Relaxed point defects in Ti3AuCl5 (Cm)

Each is one defect in a periodic cell, named by the atoms that it adds and removes. Nearby atoms may have rearranged, and its site needn't be the most stable one. Unless it was free, the lattice is the bulk crystal's, which may come from another functional.

Cl in place of one Ti atom (Au6Cl31Ti17, charge +1), loosely relaxed in r2SCAN+rVV10:
54
Lattice="0 -9.7417 0 -6.5631 -4.8709 -6.1594 3.7453 0 -12.3102" pbc="T T T"
Cl -3.015 -11.26 -16.912
Cl -2.816 -8.078 -16.9
Au -2.845 -4.852 -16.561
Cl -1.845 -13.025 -13.867
Cl 0.925 -11.349 -13.919
Cl -1.848 -9.744 -13.899
Cl 0.888 -8.117 -13.938
Cl -1.888 -6.503 -13.92
Cl 0.878 -4.84 -13.899
Ti -2.71 -11.38 -12.311
Ti -0.011 -9.744 -12.312
Ti -2.801 -8.143 -12.319
Ti 2.723 -8.087 -12.312
Ti -0.037 -6.494 -12.336
Ti -2.805 -4.893 -12.292
Ti 2.707 -4.783 -12.314
Ti 0.016 -3.232 -12.301
Ti 2.769 -1.599 -12.309
Cl -4.562 -11.427 -10.781
Cl -4.716 -8.122 -10.81
Cl 0.883 -8.11 -10.731
Cl -1.891 -6.533 -10.741
Cl -1.848 -3.27 -10.711
Cl 0.924 -1.609 -10.715
Au 0.865 -4.868 -10.361
Au -1.867 -9.761 -10.343
Au -4.664 -4.859 -10.329
Cl -4.14 -12.826 -7.968
Cl -0.541 -5.103 -8.044
Cl 1.941 -9.749 -7.758
Cl -0.882 -8.146 -7.782
Cl 2.066 -6.607 -7.78
Cl -3.724 -6.436 -7.779
Cl -0.919 -11.341 -7.723
Cl -3.735 -9.73 -7.661
Cl 1.886 -3.233 -7.737
Ti -4.937 -11.364 -6.184
Ti -1.736 -9.702 -6.155
Ti 1.021 -8.15 -6.185
Ti -4.682 -8.049 -6.156
Ti -1.661 -6.454 -6.197
Ti 1.071 -5.051 -6.229
Ti -4.717 -4.684 -6.176
Ti 0.972 -1.499 -6.16
Cl -2.356 -4.191 -6.086
Cl -0.86 -8.104 -4.609
Cl -3.72 -6.47 -4.59
Cl -0.878 -1.575 -4.588
Cl -4.202 -12.775 -4.379
Au -3.712 -9.796 -4.345
Au -0.576 -5.034 -4.156
Cl -0.186 -6.403 -1.598
Cl 0 -3.198 -1.601
Cl -0.065 -9.727 -1.536

Cl in place of one Ti atom (Au6Cl31Ti17, charge +3), loosely relaxed in r2SCAN+rVV10:
54
Lattice="0 -9.7417 0 -6.5631 -4.8709 -6.1594 3.7453 0 -12.3102" pbc="T T T"
Cl -2.347 -4.87 -17.622
Cl -2.751 -11.442 -17.094
Cl -2.749 -8.052 -17.095
Au -3.455 -4.844 -15.652
Cl 0.828 -11.408 -14.038
Cl 0.829 -8.079 -14.044
Cl -1.902 -9.747 -13.885
Cl 0.973 -4.871 -13.941
Cl -1.856 -12.985 -13.845
Cl -1.858 -6.514 -13.846
Ti 2.703 -8.165 -12.584
Ti 2.714 -1.588 -12.592
Ti 0.041 -9.743 -12.406
Ti 0.043 -6.463 -12.352
Ti 2.888 -4.876 -12.42
Ti -2.791 -11.366 -12.281
Ti -2.789 -8.122 -12.271
Ti 0.04 -3.275 -12.344
Ti -2.741 -4.875 -12.202
Cl 0.98 -8.12 -10.853
Cl 0.998 -1.628 -10.852
Cl -4.639 -11.334 -10.682
Cl -4.643 -8.153 -10.686
Cl -1.784 -6.51 -10.693
Cl -1.786 -3.233 -10.693
Au -1.778 -9.753 -10.397
Au 1.063 -4.879 -10.429
Au -4.651 -4.882 -10.306
Cl -3.659 -12.972 -7.768
Cl -0.822 -11.348 -7.767
Cl -3.629 -9.747 -7.82
Cl -0.825 -8.144 -7.767
Cl -3.673 -6.51 -7.748
Cl 1.909 -6.494 -7.722
Cl -0.914 -4.874 -7.671
Cl 1.91 -3.255 -7.727
Cl 1.873 -9.742 -7.523
Ti -4.51 -11.323 -6.252
Ti -1.821 -9.748 -6.181
Ti -4.508 -8.178 -6.242
Ti -1.831 -6.62 -6.189
Ti -1.826 -3.129 -6.178
Ti 0.982 -8.061 -6.07
Ti 0.975 -4.872 -6.113
Ti 0.981 -1.689 -6.085
Cl -0.904 -8.142 -4.591
Cl -3.654 -6.605 -4.627
Cl -3.65 -3.155 -4.633
Cl -0.9 -1.61 -4.588
Au -3.731 -9.75 -4.261
Au -1.02 -4.887 -4.307
Cl -0.173 -9.744 -1.927
Cl 0.078 -6.501 -1.708
Cl 0.078 -3.249 -1.712

Cl in place of one Ti atom (Au6Cl31Ti17, charge -1, atomic moments summing to 1.6 μB), loosely relaxed in r2SCAN+rVV10:
54
Lattice="0 -9.7417 0 -6.5631 -4.8709 -6.1594 3.7453 0 -12.3102" pbc="T T T"
Cl -2.979 -11.262 -16.901
Cl -2.835 -8.067 -16.886
Au -2.838 -4.835 -16.545
Cl -1.847 -13.026 -13.872
Cl 0.925 -11.345 -13.906
Cl -1.837 -9.757 -13.901
Cl 0.898 -8.109 -13.934
Cl -1.869 -6.497 -13.925
Cl 0.886 -4.835 -13.896
Ti -2.718 -11.389 -12.31
Ti -0.003 -9.735 -12.3
Ti -2.765 -8.146 -12.316
Ti 2.732 -8.081 -12.305
Ti -0.019 -6.487 -12.331
Ti -2.795 -4.892 -12.291
Ti 2.701 -4.786 -12.301
Ti 0.012 -3.235 -12.297
Ti 2.767 -1.586 -12.296
Cl -4.573 -11.421 -10.779
Cl -4.666 -8.136 -10.779
Cl 0.893 -8.099 -10.72
Cl -1.879 -6.523 -10.738
Cl -1.849 -3.273 -10.712
Cl 0.922 -1.609 -10.707
Au -4.678 -4.892 -10.358
Au -1.854 -9.773 -10.332
Au 0.87 -4.867 -10.347
Cl -0.531 -5.1 -8.084
Cl -4.154 -12.821 -8.015
Cl -0.949 -11.391 -7.768
Cl -0.906 -8.171 -7.784
Cl 2.057 -6.612 -7.782
Cl -3.737 -6.418 -7.788
Cl 1.939 -3.235 -7.767
Cl 1.926 -9.775 -7.749
Cl -3.769 -9.686 -7.7
Ti -4.86 -11.323 -6.185
Ti -1.814 -9.778 -6.166
Ti 1.004 -8.156 -6.182
Ti -4.695 -8.018 -6.153
Ti -1.651 -6.444 -6.194
Ti 1.101 -4.99 -6.224
Ti -4.717 -4.642 -6.177
Ti 0.936 -1.595 -6.169
Cl -2.359 -4.186 -6.146
Cl -0.883 -8.145 -4.613
Cl -3.72 -6.428 -4.585
Cl -0.933 -1.648 -4.573
Cl -4.145 -12.782 -4.354
Au -3.75 -9.729 -4.294
Au -0.599 -5.029 -4.156
Cl -0.171 -6.401 -1.583
Cl -0.023 -3.192 -1.592
Cl -0.069 -9.718 -1.533

Cl in place of one Ti atom (Au6Cl31Ti17, charge -3), loosely relaxed in r2SCAN+rVV10:
54
Lattice="0 -9.7417 0 -6.5631 -4.8709 -6.1594 3.7453 0 -12.3102" pbc="T T T"
Cl -2.952 -11.241 -16.87
Cl -2.816 -8.052 -16.874
Au -2.845 -4.808 -16.545
Cl -1.855 -13.03 -13.878
Cl 0.922 -11.33 -13.901
Cl -1.841 -9.751 -13.893
Cl 0.902 -8.085 -13.936
Cl -1.866 -6.487 -13.931
Cl 0.896 -4.819 -13.892
Ti -2.742 -11.41 -12.312
Ti 0.005 -9.714 -12.285
Ti -2.785 -8.122 -12.321
Ti 2.744 -8.023 -12.304
Ti -0.021 -6.474 -12.33
Ti -2.807 -4.896 -12.295
Ti 2.724 -4.771 -12.295
Ti 0.008 -3.221 -12.291
Ti 2.765 -1.58 -12.281
Cl -4.593 -11.442 -10.784
Cl -4.668 -8.137 -10.777
Cl 0.899 -8.074 -10.711
Cl -1.883 -6.512 -10.742
Cl -1.859 -3.276 -10.707
Cl 0.916 -1.601 -10.691
Au -4.69 -4.906 -10.351
Au -1.874 -9.764 -10.341
Au 0.875 -4.857 -10.343
Cl -0.511 -5.119 -8.089
Cl -4.152 -12.837 -8.033
Cl 1.918 -9.783 -7.76
Cl -0.919 -8.195 -7.802
Cl 2.051 -6.627 -7.792
Cl -3.74 -6.439 -7.794
Cl 1.934 -3.211 -7.768
Cl -0.964 -11.421 -7.74
Cl -3.78 -9.705 -7.68
Ti -4.861 -11.353 -6.179
Ti -1.822 -9.776 -6.158
Ti 0.978 -8.183 -6.192
Ti -4.691 -8.032 -6.151
Ti -1.642 -6.477 -6.205
Ti 1.161 -4.978 -6.234
Ti -4.715 -4.652 -6.169
Cl -2.355 -4.212 -6.191
Ti 0.94 -1.611 -6.169
Cl -0.887 -8.155 -4.602
Cl -3.71 -6.436 -4.594
Cl -0.944 -1.673 -4.59
Cl -4.114 -12.808 -4.341
Au -3.756 -9.734 -4.283
Au -0.601 -5.028 -4.185
Cl -0.156 -6.372 -1.604
Cl -0.013 -3.172 -1.587
Cl -0.078 -9.703 -1.524

Cl in place of one Ti atom (Au6Cl31Ti17, charge +2, atomic moments summing to 0.8 μB), loosely relaxed in r2SCAN+rVV10:
54
Lattice="0 -9.7417 0 -6.5631 -4.8709 -6.1594 3.7453 0 -12.3102" pbc="T T T"
Cl -2.344 -4.87 -17.605
Cl -2.744 -11.459 -17.089
Cl -2.774 -8.086 -17.066
Au -3.461 -4.835 -15.644
Cl 0.832 -8.087 -14.05
Cl 0.838 -11.395 -14.034
Cl -1.905 -9.746 -13.889
Cl 0.954 -4.871 -13.944
Cl -1.859 -12.982 -13.844
Cl -1.863 -6.514 -13.844
Ti 2.706 -8.17 -12.578
Ti 2.771 -1.633 -12.592
Ti 0.022 -9.733 -12.403
Ti 0.036 -6.479 -12.351
Ti 2.867 -4.907 -12.42
Ti -2.782 -11.363 -12.278
Ti -2.786 -8.129 -12.27
Ti 0.03 -3.261 -12.344
Ti -2.737 -4.87 -12.195
Cl 1.01 -1.618 -10.86
Cl 0.98 -8.126 -10.847
Cl -4.641 -11.334 -10.679
Cl -4.645 -8.153 -10.685
Cl -1.789 -6.515 -10.688
Cl -1.79 -3.226 -10.685
Au -1.785 -9.754 -10.38
Au 1.043 -4.88 -10.429
Au -4.651 -4.877 -10.3
Cl -3.653 -12.961 -7.766
Cl -0.814 -11.347 -7.775
Cl -3.618 -9.733 -7.824
Cl -0.816 -8.138 -7.778
Cl -3.675 -6.498 -7.762
Cl 1.913 -6.496 -7.721
Cl -0.911 -4.871 -7.675
Cl 1.912 -3.255 -7.728
Cl 1.876 -9.74 -7.512
Ti -4.573 -8.166 -6.254
Ti -4.499 -11.304 -6.249
Ti -1.798 -9.742 -6.188
Ti -1.842 -6.621 -6.197
Ti -1.817 -3.125 -6.179
Ti 0.981 -8.059 -6.069
Ti 0.974 -4.874 -6.113
Ti 0.982 -1.687 -6.084
Cl -0.909 -8.137 -4.592
Cl -3.662 -6.584 -4.639
Cl -3.644 -3.139 -4.63
Cl -0.897 -1.606 -4.585
Au -3.719 -9.73 -4.269
Au -1.022 -4.888 -4.307
Cl -0.143 -9.737 -1.937
Cl 0.083 -6.516 -1.709
Cl 0.07 -3.297 -1.739

Cl in place of one Ti atom (Au6Cl31Ti17, charge -2, atomic moments summing to 0.8 μB), loosely relaxed in r2SCAN+rVV10:
54
Lattice="0 -9.7417 0 -6.5631 -4.8709 -6.1594 3.7453 0 -12.3102" pbc="T T T"
Cl -3 -11.27 -16.868
Cl -2.834 -8.083 -16.877
Au -2.84 -4.857 -16.551
Cl -1.869 -13.034 -13.879
Cl 0.915 -11.347 -13.92
Cl -1.841 -9.761 -13.916
Cl 0.9 -8.12 -13.939
Cl -1.874 -6.496 -13.94
Cl 0.888 -4.839 -13.91
Ti -2.724 -11.392 -12.315
Ti -0.012 -9.739 -12.305
Ti -2.771 -8.15 -12.325
Ti 2.737 -8.09 -12.296
Ti -0.021 -6.497 -12.341
Ti -2.807 -4.898 -12.296
Ti 2.708 -4.799 -12.308
Ti -0.002 -3.235 -12.304
Ti 2.746 -1.61 -12.297
Cl -4.576 -11.404 -10.788
Cl -4.661 -8.138 -10.78
Cl 0.886 -8.106 -10.72
Cl -1.884 -6.524 -10.744
Cl -1.863 -3.278 -10.708
Cl 0.903 -1.612 -10.696
Au -4.681 -4.893 -10.358
Au 0.875 -4.872 -10.367
Au -1.86 -9.774 -10.329
Cl -4.152 -12.833 -8.054
Cl -0.535 -5.083 -8.087
Cl -0.949 -11.393 -7.756
Cl 1.918 -9.768 -7.76
Cl -0.891 -8.153 -7.797
Cl 2.044 -6.599 -7.782
Cl -3.73 -6.432 -7.77
Cl 1.94 -3.236 -7.778
Cl -3.745 -9.71 -7.704
Ti -4.891 -11.322 -6.171
Ti -1.778 -9.724 -6.159
Ti 0.994 -8.153 -6.181
Ti -1.612 -6.411 -6.183
Ti 1.097 -4.974 -6.225
Ti -4.697 -4.615 -6.168
Ti 0.95 -1.604 -6.178
Ti -4.69 -8.053 -6.142
Cl -2.354 -4.159 -6.133
Cl -0.861 -8.116 -4.573
Cl -3.716 -6.436 -4.576
Cl -0.916 -1.641 -4.584
Cl -4.16 -12.771 -4.304
Au -3.725 -9.734 -4.291
Au -0.599 -4.975 -4.143
Cl -0.178 -6.425 -1.592
Cl -0.009 -3.208 -1.604
Cl -0.061 -9.732 -1.53
